Relaxed surfaces of Mn9Zr2Ta8 (I4/mmm)

Miller indices refer to the conventional cell with roughly a = 3.1 Å, c = 60.0 Å. A slab's termination, or an adsorbate's site, needn't be the most stable one. Unless it was free, the lattice is the bulk crystal's, which may come from another functional.

A (001) slab (9 Mn, 8 Ta and 2 Zr atoms), relaxed in r2SCAN:
19
Lattice="3.0483 0 0 0 3.0483 0 0 0 43.5331" pbc="T T F"
Zr 0 0 7.631
Mn 1.524 1.524 9.479
Ta 0 0 11.12
Mn 1.524 1.524 12.624
Ta 0 0 14.161
Mn 1.524 1.524 15.676
Ta 0 0 17.203
Mn 1.524 1.524 18.721
Ta 0 0 20.246
Mn 1.524 1.524 21.767
Ta 0 0 23.288
Mn 1.524 1.524 24.812
Ta 0 0 26.331
Mn 1.524 1.524 27.858
Ta 0 0 29.372
Mn 1.524 1.524 30.909
Ta 0 0 32.413
Mn 1.524 1.524 34.053
Zr 0 0 35.9
